Relaxed structures from a DFT study of these cases:
- tetrakis(ethylmethylamido)hafnium adsorbed on β-Si3N4(0001) with 6.0 OH and 6.0 NH per nm²
- the reaction O-H* + Hf(NEtMe)4 → O-Hf(NEtMe)3* + HNEtMe (Hf(NEtMe)4 = tetrakis(ethylmethylamido)hafnium) on β-Si3N4(0001) with 6.0 OH and 6.0 NH per nm²

They can include metastable forms and reference structures, such as a clean host or a free molecule. Learned potentials proposed many of the starting structures, and made any amorphous part.

A slab (C12H68HfN64O9Si45), relaxed in r2SCAN+rVV10 with the first 60 atoms held:
199
Lattice="13.1581 0 0 -6.5791 11.3953 0 0 0 30" pbc="T T F"
H 10.907 0.976 6
H 6.859 1.361 6
H 1.971 1.461 6
H 4.328 4.775 6
H 0.28 5.159 6
H 8.55 5.26 6
H -2.251 8.573 6
H 6.859 8.958 6
H 1.971 9.058 6
H 4.546 1.866 6.36
H -0.657 2.727 6.36
H 9.268 3.005 6.359
H -2.033 5.664 6.36
H 5.922 6.525 6.36
H 2.69 6.803 6.359
H 4.546 9.463 6.36
H -0.657 10.323 6.36
H -3.89 10.602 6.359
N 8.772 0 7.197
Si 10.487 0.212 7.197
Si 7.731 1.378 7.197
Si 1.52 2.207 7.197
N -0.203 2.392 7.197
N 4.609 2.426 7.197
N 8.752 2.779 7.197
N 2.193 3.798 7.197
Si 3.908 4.011 7.197
Si 1.152 5.177 7.197
Si 8.099 6.006 7.197
N -1.97 6.225 7.197
N 6.376 6.19 7.197
N 2.173 6.577 7.197
N -4.386 7.597 7.197
Si -2.672 7.809 7.197
Si 7.731 8.975 7.197
Si 1.52 9.804 7.197
N -0.203 9.989 7.197
N 4.609 10.023 7.197
N -4.406 10.375 7.197
N 4.386 0 8.649
N 10.985 1.02 8.649
N 1.97 1.372 8.649
N 6.782 1.406 8.649
Si 5.059 1.591 8.649
Si -1.152 2.42 8.649
Si 9.251 3.586 8.649
N -2.193 3.798 8.649
N 4.406 4.818 8.649
N 0.203 5.205 8.649
N 8.549 5.171 8.649
Si -1.52 5.39 8.649
Si 5.427 6.218 8.649
Si 2.672 7.384 8.649
N 4.386 7.597 8.649
N -2.173 8.617 8.649
N 1.97 8.969 8.649
N 6.782 9.003 8.649
Si 5.059 9.188 8.649
Si -1.152 10.017 8.649
Si -3.908 11.183 8.649
Si 10.495 0.198 10.094
Si 7.739 1.384 10.102
Si 1.505 2.208 10.102
N -0.22 2.401 10.098
N 4.617 2.414 10.101
N 8.762 2.79 10.103
N 2.189 3.798 10.119
Si 3.909 4.001 10.097
Si 1.159 5.188 10.097
Si 8.083 6.007 10.099
N -1.97 6.206 10.099
N 6.358 6.196 10.1
N 2.183 6.59 10.098
N -4.387 7.597 10.125
Si -2.666 7.796 10.099
Si 7.742 8.991 10.099
Si 1.505 9.806 10.095
N -0.219 9.99 10.097
N 4.617 10.006 10.1
N -4.391 10.391 10.103
N 2.197 11.392 10.117
N 11.003 0.994 11.542
N 4.381 4.822 11.538
N 0.215 5.232 11.548
N 1.943 8.971 11.545
N 1.941 1.378 11.557
N 6.806 1.401 11.555
Si 5.086 1.597 11.567
Si -1.161 2.409 11.561
Si 9.235 3.598 11.571
N 8.516 5.171 11.554
Si -1.507 5.383 11.561
Si 5.407 6.205 11.558
Si 2.667 7.402 11.558
N -2.16 8.59 11.551
N 6.804 9.03 11.554
Si 5.084 9.185 11.562
Si -1.165 10.007 11.559
Si -3.904 11.209 11.567
N 4.393 0.004 11.652
N 10.958 3.796 11.667
N 4.386 7.603 11.661
N 4.586 2.49 12.924
Si 10.476 0.219 13.002
Si 7.715 1.349 13.034
Si 1.551 2.218 13.032
N -0.163 2.433 12.966
N 8.752 2.729 12.99
Si 3.887 4.025 13.009
Si 1.149 5.164 13.012
Si 8.107 6.019 13.016
N -2.02 6.238 12.969
N 6.405 6.224 12.966
N 2.177 6.54 12.97
Si -2.688 7.82 13.018
Si 7.738 8.964 13.02
Si 1.535 9.814 13.006
N -0.169 10.018 12.969
N 4.576 10.037 12.974
N -4.387 10.332 12.97
N 2.208 11.388 13.14
N 2.187 3.809 13.151
N -4.387 7.598 13.157
H 9.546 2.616 13.623
H -0.463 3.162 13.615
H -2.497 5.615 13.621
H 2.958 6.427 13.618
H 6.097 6.94 13.624
H 4.086 9.416 13.618
H -3.621 10.256 13.639
H -0.46 10.759 13.61
H 4.754 2.001 13.797
H 11.862 1.443 14.152
H 8.474 4.222 14.211
H 5.265 5.194 14.23
H -0.579 5.766 14.209
H 1.867 8.008 14.185
H -1.304 9.02 14.201
H 6.008 9.561 14.205
H 1.833 0.44 14.27
O 10.954 1.11 14.286
O 6.691 1.264 14.279
O 4.343 4.9 14.315
O 0.162 5.144 14.314
O 8.621 5.179 14.32
O -2.209 8.681 14.32
O 6.751 8.943 14.323
O 2.038 8.96 14.307
O 2 1.391 14.36
H 7 1.482 15.255
H -2.3 4.66 15.719
H 5.563 3.13 15.837
H 11.263 2.966 15.976
H 4.411 10.42 15.963
H 7.101 3.947 16.165
H 2.671 10.384 16.18
H 0.419 10.597 16.392
C -2.142 3.895 16.497
H 5.193 0.927 16.57
H -0.467 1.435 16.561
C 6.388 3.217 16.554
C 3.612 10.51 16.709
N 7.039 1.918 16.761
H -0.056 4.382 16.772
H 6.352 11.101 16.834
H 9.061 5.662 16.923
N 9.763 3.693 17.211
C 12.739 0.661 17.326
C 6.053 0.946 17.257
N 10.231 0.386 17.389
C -0.964 4.316 17.372
H 3.722 9.672 17.415
C 0.065 10.949 17.365
H 5.955 3.619 17.481
Hf 8.944 1.903 17.71
C 9.216 4.936 17.733
H -0.679 10.24 17.73
H -1.132 5.291 17.83
H 0.435 0.876 17.972
H 0.907 10.918 18.067
C 11.455 0.611 18.15
H 5.66 1.267 18.234
H -0.801 3.59 18.172
H 8.246 4.765 18.206
H 9.862 5.399 18.489
H 11.353 1.565 18.698
H 4.981 11.232 18.93
H 6.985 3.329 19.439
N 8.481 1.872 19.688
H 9.607 0.199 20.187
C 7.518 2.807 20.24
C 9.061 0.998 20.696
H 6.759 2.285 20.839
H 7.973 3.576 20.878
H 10.816 2.19 21.132
H 8.253 0.509 21.264
C 10.001 1.703 21.671
H 9.48 2.465 22.253
H 10.432 0.987 22.374

A slab (C12H68HfN64O9Si45), relaxed in r2SCAN+rVV10 with the first 60 atoms held:
199
Lattice="13.1581 0 0 -6.5791 11.3953 0 0 0 30" pbc="T T F"
H 10.907 0.976 6
H 6.859 1.361 6
H 1.971 1.461 6
H 4.328 4.775 6
H 0.28 5.159 6
H 8.55 5.26 6
H -2.251 8.573 6
H 6.859 8.958 6
H 1.971 9.058 6
H 4.546 1.866 6.36
H -0.657 2.727 6.36
H 9.268 3.005 6.359
H -2.033 5.664 6.36
H 5.922 6.525 6.36
H 2.69 6.803 6.359
H 4.546 9.463 6.36
H -0.657 10.323 6.36
H -3.89 10.602 6.359
N 8.772 0 7.197
Si 10.487 0.212 7.197
Si 7.731 1.378 7.197
Si 1.52 2.207 7.197
N -0.203 2.392 7.197
N 4.609 2.426 7.197
N 8.752 2.779 7.197
N 2.193 3.798 7.197
Si 3.908 4.011 7.197
Si 1.152 5.177 7.197
Si 8.099 6.006 7.197
N -1.97 6.225 7.197
N 6.376 6.19 7.197
N 2.173 6.577 7.197
N -4.386 7.597 7.197
Si -2.672 7.809 7.197
Si 7.731 8.975 7.197
Si 1.52 9.804 7.197
N -0.203 9.989 7.197
N 4.609 10.023 7.197
N -4.406 10.375 7.197
N 4.386 0 8.649
N 10.985 1.02 8.649
N 1.97 1.372 8.649
N 6.782 1.406 8.649
Si 5.059 1.591 8.649
Si -1.152 2.42 8.649
Si 9.251 3.586 8.649
N -2.193 3.798 8.649
N 4.406 4.818 8.649
N 0.203 5.205 8.649
N 8.549 5.171 8.649
Si -1.52 5.39 8.649
Si 5.427 6.218 8.649
Si 2.672 7.384 8.649
N 4.386 7.597 8.649
N -2.173 8.617 8.649
N 1.97 8.969 8.649
N 6.782 9.003 8.649
Si 5.059 9.188 8.649
Si -1.152 10.017 8.649
Si -3.908 11.183 8.649
N 8.773 0.002 10.117
Si 10.493 0.199 10.099
Si 7.741 1.392 10.097
Si 1.505 2.209 10.099
N -0.221 2.396 10.1
N 4.612 2.407 10.099
N 8.766 2.793 10.1
N 2.193 3.798 10.12
Si 3.913 3.997 10.098
Si 1.161 5.189 10.098
Si 8.082 6.008 10.098
N -1.965 6.207 10.101
N 6.357 6.197 10.101
N 2.185 6.591 10.101
N -4.387 7.597 10.12
Si -2.666 7.794 10.098
Si 7.738 8.987 10.099
Si 1.506 9.808 10.096
N -0.22 9.994 10.1
N 4.613 10.006 10.101
N -4.393 10.388 10.1
N 1.944 1.375 11.55
N 6.798 1.429 11.546
N 4.419 4.791 11.548
N 0.221 5.22 11.549
N 8.521 5.176 11.55
N -2.164 8.59 11.548
N 1.946 8.977 11.546
N 10.996 0.996 11.55
Si 5.077 1.584 11.56
Si -1.163 2.406 11.565
Si 9.247 3.608 11.563
Si -1.498 5.387 11.566
Si 5.411 6.205 11.564
Si 2.66 7.403 11.569
N 6.797 9.024 11.551
Si 5.076 9.184 11.566
Si -1.164 9.998 11.562
Si -3.915 11.2 11.564
N -2.191 3.8 11.665
N 4.382 7.598 11.665
N -2.192 11.391 11.663
Si 10.468 0.224 13.017
Si 7.731 1.366 13.011
Si 1.539 2.215 13.018
N -0.165 2.416 12.972
N 4.563 2.436 12.964
N 8.76 2.738 12.968
Si 3.895 4.018 13.016
Si 1.154 5.154 13.016
Si 8.114 6.016 13.018
N -2.01 6.248 12.971
N 6.411 6.222 12.968
N 2.164 6.531 12.963
Si -2.691 7.821 13.016
Si 7.728 8.956 13.018
Si 1.539 9.814 13.01
N -0.166 10.008 12.972
N 4.568 10.043 12.972
N -4.403 10.33 12.97
N 8.768 0.005 13.135
N 2.198 3.795 13.148
N -4.387 7.597 13.149
H 4.096 1.817 13.626
H 9.528 2.645 13.632
H -0.469 3.129 13.634
H -2.46 5.628 13.645
H 6.1 6.927 13.637
H 4.111 9.423 13.642
H -3.631 10.235 13.631
H -0.468 10.729 13.628
H 2.889 6.518 13.677
H 1.87 0.434 14.248
H 6.012 1.977 14.216
H 8.441 4.235 14.249
H 5.295 5.186 14.228
H -1.324 9.032 14.217
O 10.917 1.092 14.324
O 6.746 1.346 14.312
O 2.062 1.383 14.322
H 11.836 1.398 14.261
O 4.384 4.862 14.319
O 0.17 5.091 14.319
O 8.631 5.185 14.322
H -0.542 5.747 14.28
O -2.237 8.71 14.309
O 6.751 8.918 14.325
O 2.108 9.041 14.324
H 6.018 9.55 14.254
H 1.808 8.147 14.52
H 3.961 7.589 15.52
H 0.552 10.691 15.731
H 2.535 5.549 15.82
H -1.731 6.466 15.972
H -0.135 9.111 16.15
H 3.313 9.861 16.378
H -3.397 6.759 16.485
C 0.026 10.138 16.52
C 3.832 7.77 16.607
H 5.05 9.551 16.584
H -0.973 10.581 16.642
C -2.41 6.445 16.828
C 2.441 5.84 16.872
C 4.049 9.245 16.897
H 4.636 7.181 17.083
N 2.546 7.28 17.059
H -2.488 5.413 17.176
H 1.473 5.472 17.217
H 8.552 0.412 17.372
H 3.233 5.302 17.416
H 6.229 1.281 17.534
H -1.908 8.404 17.54
N 0.801 10.108 17.743
C -1.882 7.377 17.915
H 3.968 9.449 17.969
C 7.882 0.009 18.152
Hf 1.176 8.194 18.293
C 6.793 1.04 18.437
N -0.532 7.071 18.355
H -0.623 4.937 18.462
H 7.235 1.967 18.807
H -2.57 7.344 18.777
H 1.916 11.259 19.047
C -0.449 5.821 19.09
H 6.092 0.668 19.188
H 3.92 7.363 19.411
H 0.546 5.704 19.537
H -1.179 5.791 19.914
N 2.114 8.185 20.111
C 3.457 7.689 20.344
H 0.077 9.989 20.519
H -0.581 8.363 20.747
H 4.101 8.462 20.792
H 3.458 6.833 21.036
C 0.081 9.118 21.18
C 1.49 8.577 21.363
H 2.11 9.343 21.857
H 1.464 7.719 22.056
H -0.34 9.423 22.139

A slab (C12H68HfN64O9Si45), relaxed in r2SCAN+rVV10 with the first 60 atoms held:
199
Lattice="13.1581 0 0 -6.5791 11.3953 0 0 0 30" pbc="T T F"
H 10.907 0.976 6
H 6.859 1.361 6
H 1.971 1.461 6
H 4.328 4.775 6
H 0.28 5.159 6
H 8.55 5.26 6
H -2.251 8.573 6
H 6.859 8.958 6
H 1.971 9.058 6
H 4.546 1.866 6.36
H -0.657 2.727 6.36
H 9.268 3.005 6.359
H -2.033 5.664 6.36
H 5.922 6.525 6.36
H 2.69 6.803 6.359
H 4.546 9.463 6.36
H -0.657 10.323 6.36
H -3.89 10.602 6.359
N 8.772 0 7.197
Si 10.487 0.212 7.197
Si 7.731 1.378 7.197
Si 1.52 2.207 7.197
N -0.203 2.392 7.197
N 4.609 2.426 7.197
N 8.752 2.779 7.197
N 2.193 3.798 7.197
Si 3.908 4.011 7.197
Si 1.152 5.177 7.197
Si 8.099 6.006 7.197
N -1.97 6.225 7.197
N 6.376 6.19 7.197
N 2.173 6.577 7.197
N -4.386 7.597 7.197
Si -2.672 7.809 7.197
Si 7.731 8.975 7.197
Si 1.52 9.804 7.197
N -0.203 9.989 7.197
N 4.609 10.023 7.197
N -4.406 10.375 7.197
N 4.386 0 8.649
N 10.985 1.02 8.649
N 1.97 1.372 8.649
N 6.782 1.406 8.649
Si 5.059 1.591 8.649
Si -1.152 2.42 8.649
Si 9.251 3.586 8.649
N -2.193 3.798 8.649
N 4.406 4.818 8.649
N 0.203 5.205 8.649
N 8.549 5.171 8.649
Si -1.52 5.39 8.649
Si 5.427 6.218 8.649
Si 2.672 7.384 8.649
N 4.386 7.597 8.649
N -2.173 8.617 8.649
N 1.97 8.969 8.649
N 6.782 9.003 8.649
Si 5.059 9.188 8.649
Si -1.152 10.017 8.649
Si -3.908 11.183 8.649
Si 10.489 0.204 10.109
Si 7.739 1.389 10.094
Si 1.51 2.21 10.098
N -0.215 2.398 10.1
N 4.617 2.411 10.099
N 8.757 2.791 10.094
N 2.195 3.802 10.121
Si 3.914 3.999 10.099
Si 1.16 5.189 10.101
Si 8.083 6.006 10.099
N -1.964 6.206 10.101
N 6.357 6.197 10.101
N 2.188 6.589 10.098
N -4.387 7.596 10.126
Si -2.664 7.792 10.098
Si 7.739 8.989 10.097
Si 1.506 9.806 10.097
N -0.221 9.988 10.101
N 4.611 10.008 10.1
N -4.391 10.387 10.1
N 2.187 11.394 10.117
N 1.992 1.395 11.541
N 6.797 1.43 11.546
N 1.945 8.97 11.549
N 6.798 9.03 11.548
N 10.97 1.001 11.553
Si 5.076 1.585 11.559
Si -1.164 2.391 11.567
Si 9.248 3.598 11.554
N 10.96 3.792 11.637
N 4.42 4.793 11.553
N 0.22 5.222 11.555
N 8.514 5.168 11.552
Si -1.501 5.369 11.56
Si 5.412 6.21 11.563
Si 2.669 7.4 11.56
N -2.162 8.584 11.555
Si 5.073 9.202 11.571
Si -1.161 9.995 11.563
Si -3.907 11.208 11.557
N 4.389 7.606 11.667
N -2.185 11.389 11.666
N -0.158 2.374 12.936
Si 7.741 1.355 13.001
Si 1.515 2.212 13.012
N 4.571 2.439 12.976
N 8.77 2.735 12.975
Si 3.887 4.019 13.017
Si 1.143 5.149 13.028
Si 8.111 6.008 13.017
N -2.018 6.226 12.969
N 6.406 6.221 12.976
N 2.191 6.518 12.958
Si -2.688 7.806 13.017
Si 7.735 8.956 13.007
Si 1.545 9.819 13.01
N -0.166 10.007 12.974
N 4.573 10.056 12.99
N -4.391 10.328 12.966
Si 10.503 0.275 13.084
N 2.194 11.393 13.149
N 2.192 3.791 13.165
N 8.77 7.591 13.163
H 4.067 1.817 13.609
H 9.596 2.552 13.56
H -2.486 5.597 13.622
H 2.963 6.426 13.617
H 6.113 6.958 13.617
H 4.067 9.431 13.618
H -3.61 10.226 13.615
H -0.465 10.741 13.616
H -0.718 2.161 13.77
H 5.981 1.948 14.148
H 8.51 4.182 14.112
H 5.974 9.544 14.118
H 1.857 0.41 14.181
H 5.275 5.216 14.196
H -0.568 5.826 14.169
H 1.882 8.019 14.201
H -1.301 9.004 14.194
O 10.944 1.182 14.308
O 6.733 1.342 14.298
O 2.029 1.36 14.314
O 4.369 4.88 14.322
O 8.617 5.138 14.307
O 0.189 5.238 14.345
O -2.208 8.671 14.319
O 6.726 8.939 14.292
O 2.055 8.971 14.317
H 10.316 1.32 15.693
H 8.213 2.379 15.814
H 12.557 0.094 15.946
H 1.278 3.52 16.014
H 8.341 0.082 16.154
H 9.575 3.442 16.161
H -1.085 4.669 16.271
H 5.704 9.832 16.474
C 8.98 2.617 16.558
H -5.827 10.52 16.553
N 9.883 1.442 16.68
C 6.267 10.742 16.707
H 3.223 10.732 16.821
C 9.126 0.189 16.908
H 1.746 1.236 16.945
C 1.172 3.313 17.084
H 3.083 2.343 17.225
C -1.032 4.304 17.301
N -0.227 3.093 17.414
C 2.043 2.138 17.48
H -2.065 4.125 17.646
H 1.513 4.22 17.606
H 7.708 3.917 17.688
H 8.669 0.179 17.899
C 8.312 3.025 17.858
H -0.634 5.109 17.933
Hf 11.7 1.628 17.978
N 6 11.236 18.051
H 7.647 2.244 18.231
H 5.948 8.429 18.268
H 1.976 1.946 18.555
H 9.044 3.249 18.639
H -5.609 10.206 19.003
C 6.465 10.368 19.115
C 5.76 9.016 19.167
H 4.68 9.148 19.268
H 10.137 0.214 19.786
N 11.144 2.062 19.86
H 6.116 8.436 20.021
H -1.323 4.001 20.102
H 6.322 10.893 20.064
C 10.302 1.051 20.477
H 9.315 1.453 20.746
C -1.735 3.198 20.72
H 10.482 3.577 21.148
H 10.75 0.619 21.38
H 0.197 2.543 21.429
C -0.752 2.889 21.844
H -0.561 3.782 22.442
H -1.133 2.117 22.515

A slab (C12H68HfN64O9Si45), relaxed in r2SCAN+rVV10 with the first 60 atoms held:
199
Lattice="13.1581 0 0 -6.5791 11.3953 0 0 0 30" pbc="T T F"
H 10.907 0.976 6
H 6.859 1.361 6
H 1.971 1.461 6
H 4.328 4.775 6
H 0.28 5.159 6
H 8.55 5.26 6
H -2.251 8.573 6
H 6.859 8.958 6
H 1.971 9.058 6
H 4.546 1.866 6.36
H -0.657 2.727 6.36
H 9.268 3.005 6.359
H -2.033 5.664 6.36
H 5.922 6.525 6.36
H 2.69 6.803 6.359
H 4.546 9.463 6.36
H -0.657 10.323 6.36
H -3.89 10.602 6.359
N 8.772 0 7.197
Si 10.487 0.212 7.197
Si 7.731 1.378 7.197
Si 1.52 2.207 7.197
N -0.203 2.392 7.197
N 4.609 2.426 7.197
N 8.752 2.779 7.197
N 2.193 3.798 7.197
Si 3.908 4.011 7.197
Si 1.152 5.177 7.197
Si 8.099 6.006 7.197
N -1.97 6.225 7.197
N 6.376 6.19 7.197
N 2.173 6.577 7.197
N -4.386 7.597 7.197
Si -2.672 7.809 7.197
Si 7.731 8.975 7.197
Si 1.52 9.804 7.197
N -0.203 9.989 7.197
N 4.609 10.023 7.197
N -4.406 10.375 7.197
N 4.386 0 8.649
N 10.985 1.02 8.649
N 1.97 1.372 8.649
N 6.782 1.406 8.649
Si 5.059 1.591 8.649
Si -1.152 2.42 8.649
Si 9.251 3.586 8.649
N -2.193 3.798 8.649
N 4.406 4.818 8.649
N 0.203 5.205 8.649
N 8.549 5.171 8.649
Si -1.52 5.39 8.649
Si 5.427 6.218 8.649
Si 2.672 7.384 8.649
N 4.386 7.597 8.649
N -2.173 8.617 8.649
N 1.97 8.969 8.649
N 6.782 9.003 8.649
Si 5.059 9.188 8.649
Si -1.152 10.017 8.649
Si -3.908 11.183 8.649
N 8.772 0 10.12
Si 10.493 0.198 10.099
Si 7.74 1.391 10.098
Si 1.504 2.211 10.096
N -0.222 2.397 10.1
N 4.613 2.409 10.099
N 8.765 2.791 10.1
N 2.193 3.8 10.119
Si 3.914 3.998 10.098
Si 1.162 5.191 10.099
Si 8.083 6.008 10.098
N -1.965 6.206 10.1
N 6.358 6.197 10.1
N 2.188 6.591 10.102
N -4.385 7.596 10.119
Si -2.665 7.794 10.097
Si 7.739 8.986 10.1
Si 1.504 9.806 10.098
N -0.222 9.996 10.098
N 4.617 10.006 10.102
N -4.396 10.388 10.101
N 1.941 1.378 11.546
N 6.798 1.429 11.549
N 4.418 4.794 11.548
N 8.521 5.174 11.548
N -2.162 8.591 11.547
N 10.991 0.997 11.55
Si 5.077 1.586 11.561
Si -1.165 2.403 11.565
Si 9.244 3.604 11.563
N 0.222 5.228 11.55
Si -1.499 5.383 11.563
Si 5.415 6.207 11.565
Si 2.667 7.407 11.566
N 1.94 8.975 11.55
N 6.803 9.02 11.555
Si 5.082 9.188 11.571
Si -1.169 10.005 11.559
Si -3.919 11.203 11.564
N 4.381 0.001 11.657
N -2.193 3.797 11.662
N 4.388 7.6 11.665
Si 10.469 0.221 13.018
Si 7.728 1.36 13.018
Si 1.539 2.225 13.009
N -0.165 2.419 12.969
N 4.565 2.44 12.965
N 8.757 2.734 12.97
Si 3.895 4.018 13.013
Si 1.155 5.162 13.018
Si 8.118 6.017 13.014
N -2.01 6.237 12.969
N 6.414 6.218 12.972
N 2.18 6.537 12.971
Si -2.683 7.815 13.013
Si 7.734 8.957 13.021
Si 1.528 9.818 13.016
N -0.174 10.03 12.961
N 4.576 10.052 12.967
N -4.407 10.337 12.975
N 8.77 0.001 13.149
N 2.196 3.804 13.142
N -4.38 7.596 13.136
H 4.102 1.821 13.629
H 9.528 2.639 13.631
H -0.473 3.126 13.636
H -2.479 5.618 13.63
H 2.942 6.464 13.646
H 6.1 6.919 13.644
H -3.643 10.256 13.646
H -0.483 10.737 13.628
H 4.195 9.43 13.678
H 8.457 4.234 14.236
H 5.28 5.193 14.236
H 1.832 8.029 14.244
H -1.306 8.995 14.245
H 1.887 0.451 14.255
O 10.918 1.096 14.324
O 6.748 1.324 14.322
O 2.079 1.401 14.309
H 11.842 1.387 14.271
H 6.021 1.963 14.252
O 4.368 4.87 14.32
O 0.175 5.119 14.322
O 8.647 5.184 14.314
H -0.554 5.756 14.252
O -2.219 8.674 14.318
O 2.004 8.981 14.327
O 6.801 8.861 14.355
H 6.153 9.555 14.52
H 4.213 7.858 15.128
H 3.699 10.346 15.945
H 2.916 5.966 16.086
H -3.748 9.899 16.083
H 5.199 6.897 16.227
C 4.351 7.591 16.195
H 3.003 0.263 16.31
H 0.771 0.766 16.369
H 7.689 7.77 16.377
H 2.215 7.497 16.631
C 3.1 6.862 16.683
H 7.752 6.051 16.78
C -3.46 10.684 16.787
C 3.743 9.851 16.925
N 4.702 8.76 16.974
H -2.399 10.552 17.018
H 12.429 0.475 17.246
H -4.06 7.125 17.208
C 8.003 7.056 17.151
H 2.723 9.536 17.176
C 0.36 0.485 17.348
H 3.232 6.55 17.721
H 4.016 10.622 17.658
N -5.738 10.6 17.826
H 0.616 1.3 18.044
C -4.304 10.58 18.057
Hf 6.211 9.018 18.322
N 7.34 7.346 18.412
H -4.05 9.644 18.569
H 2.561 0 18.744
H 7.327 5.371 19.114
H -3.42 6.055 19.129
H 3.501 8.475 19.446
C 7.608 6.38 19.459
C 9.06 6.353 19.929
N 5.323 9.267 20.151
H 6.957 6.615 20.307
H -3.79 7.34 20.282
C 3.934 8.895 20.357
H -5.66 10.96 20.491
H 9.184 5.643 20.748
H 3.32 9.759 20.654
H -5.218 9.305 20.928
H 3.834 8.141 21.153
C -5.805 10.177 21.236
C 5.885 9.817 21.37
H 5.316 10.709 21.683
H 5.763 9.085 22.186
H -5.405 10.527 22.188

A slab (C12H68HfN64O9Si45), relaxed in r2SCAN+rVV10 with the first 60 atoms held:
199
Lattice="13.1581 0 0 -6.5791 11.3953 0 0 0 30" pbc="T T F"
H 10.907 0.976 6
H 6.859 1.361 6
H 1.971 1.461 6
H 4.328 4.775 6
H 0.28 5.159 6
H 8.55 5.26 6
H -2.251 8.573 6
H 6.859 8.958 6
H 1.971 9.058 6
H 4.546 1.866 6.36
H -0.657 2.727 6.36
H 9.268 3.005 6.359
H -2.033 5.664 6.36
H 5.922 6.525 6.36
H 2.69 6.803 6.359
H 4.546 9.463 6.36
H -0.657 10.323 6.36
H -3.89 10.602 6.359
N 8.772 0 7.197
Si 10.487 0.212 7.197
Si 7.731 1.378 7.197
Si 1.52 2.207 7.197
N -0.203 2.392 7.197
N 4.609 2.426 7.197
N 8.752 2.779 7.197
N 2.193 3.798 7.197
Si 3.908 4.011 7.197
Si 1.152 5.177 7.197
Si 8.099 6.006 7.197
N -1.97 6.225 7.197
N 6.376 6.19 7.197
N 2.173 6.577 7.197
N -4.386 7.597 7.197
Si -2.672 7.809 7.197
Si 7.731 8.975 7.197
Si 1.52 9.804 7.197
N -0.203 9.989 7.197
N 4.609 10.023 7.197
N -4.406 10.375 7.197
N 4.386 0 8.649
N 10.985 1.02 8.649
N 1.97 1.372 8.649
N 6.782 1.406 8.649
Si 5.059 1.591 8.649
Si -1.152 2.42 8.649
Si 9.251 3.586 8.649
N -2.193 3.798 8.649
N 4.406 4.818 8.649
N 0.203 5.205 8.649
N 8.549 5.171 8.649
Si -1.52 5.39 8.649
Si 5.427 6.218 8.649
Si 2.672 7.384 8.649
N 4.386 7.597 8.649
N -2.173 8.617 8.649
N 1.97 8.969 8.649
N 6.782 9.003 8.649
Si 5.059 9.188 8.649
Si -1.152 10.017 8.649
Si -3.908 11.183 8.649
N 8.774 0.003 10.122
Si 10.493 0.2 10.098
Si 7.738 1.389 10.1
Si 1.504 2.205 10.101
N -0.221 2.397 10.101
N 4.614 2.407 10.101
N 8.767 2.788 10.095
N 2.191 3.797 10.127
Si 3.913 3.993 10.098
Si 1.16 5.19 10.099
Si 8.084 6.008 10.094
N -1.968 6.21 10.099
N 6.357 6.19 10.1
N 2.189 6.589 10.1
N 8.766 7.596 10.117
Si -2.67 7.802 10.108
Si 7.738 8.988 10.097
Si 1.508 9.807 10.097
N -0.217 9.996 10.102
N 4.619 10.009 10.099
N -4.401 10.39 10.098
N 8.521 5.168 11.543
N 1.991 8.993 11.541
N 10.997 0.994 11.553
N 1.935 1.37 11.557
N 6.798 1.426 11.554
Si 5.075 1.572 11.561
Si -1.165 2.409 11.562
Si 9.253 3.602 11.551
N 4.412 4.788 11.553
N 0.221 5.235 11.553
Si -1.504 5.4 11.564
Si 5.412 6.198 11.559
Si 2.673 7.413 11.555
N -2.189 8.596 11.554
N 6.799 9.027 11.551
Si 5.079 9.185 11.561
Si -1.164 9.987 11.572
Si -3.911 11.193 11.562
N -2.198 11.389 11.641
N -2.187 3.806 11.659
N 4.393 7.594 11.662
N -0.163 9.961 12.946
Si 10.461 0.22 13.017
Si 7.723 1.361 13.025
Si 1.532 2.212 13.023
N -0.173 2.425 12.977
N 4.556 2.432 12.967
N 8.784 2.721 12.95
Si 3.887 4.011 13.018
Si 1.153 5.167 13.017
Si 8.113 6.014 13
N -2.012 6.247 12.983
N 6.405 6.208 12.97
N 2.193 6.535 12.967
Si 7.742 8.948 13.011
Si 1.514 9.809 13.014
N 4.568 10.039 12.975
N -4.385 10.325 12.982
Si -2.659 7.863 13.078
N 2.186 3.799 13.171
N 8.77 7.583 13.151
N 2.185 11.392 13.165
H 4.095 1.804 13.626
H 9.56 2.619 13.602
H -0.473 3.157 13.621
H -2.524 5.615 13.598
H 2.979 6.424 13.607
H 6.112 6.947 13.61
H 4.071 9.416 13.612
H -3.567 10.15 13.582
H -0.722 9.699 13.77
H 1.93 0.393 14.143
H 8.445 4.186 14.148
H -0.615 5.77 14.101
H 1.888 7.998 14.148
H 11.849 1.411 14.208
H 6.01 2.06 14.162
H 5.279 5.209 14.189
H 5.996 9.546 14.177
O 10.939 1.084 14.323
O 2.043 1.351 14.315
O 6.779 1.489 14.341
O 4.372 4.876 14.318
O 8.601 5.139 14.299
O 0.146 5.181 14.306
O -2.218 8.746 14.318
O 2.038 8.949 14.308
O 6.737 8.924 14.307
H 5.03 0.005 15.376
H -2.665 8.22 15.708
H 0.984 11.039 15.702
H -3.178 5.87 15.943
H -4.471 9.947 16.097
H 8.308 7.456 16.182
H -1.477 6.264 16.29
H 0.476 7.927 16.262
C 5 0.016 16.47
C -2.505 6.388 16.631
N -2.85 7.828 16.699
H 5.081 1.054 16.812
H 0.82 6.293 16.82
C 0.826 10.946 16.779
H -2.576 11.06 16.771
C -4.302 7.982 16.971
C -4.734 9.431 17.022
N -0.552 10.553 17.046
H 7.229 1.694 17.072
C 0.882 7.348 17.108
H 7.341 9.49 17.123
H 1.476 10.138 17.127
H 8.861 1.064 17.249
H 1.941 7.63 17.182
C 7.809 0.854 17.455
H -2.598 5.929 17.618
H 8.633 7.478 17.917
Hf -1.32 8.936 17.907
H -4.281 9.956 17.869
N 0.156 7.656 18.334
H 7.669 0.79 18.538
H 0.964 5.007 18.718
H 4.35 0.169 19.434
H -0.606 5.263 19.484
C 0.458 5.5 19.549
C 0.675 7.01 19.523
H 1.75 7.225 19.616
N -2.22 9.502 19.607
H -2.573 7.441 19.853
C -2.471 10.81 20.188
H 0.19 7.463 20.393
C -2.762 8.393 20.372
H -3.544 10.913 20.411
H 0.848 5.074 20.475
H -3.851 8.48 20.499
H -0.592 11.013 21.233
H -2.312 8.295 21.367
C -1.66 11.089 21.448
H 4.713 0.699 21.819
H -1.899 10.387 22.248
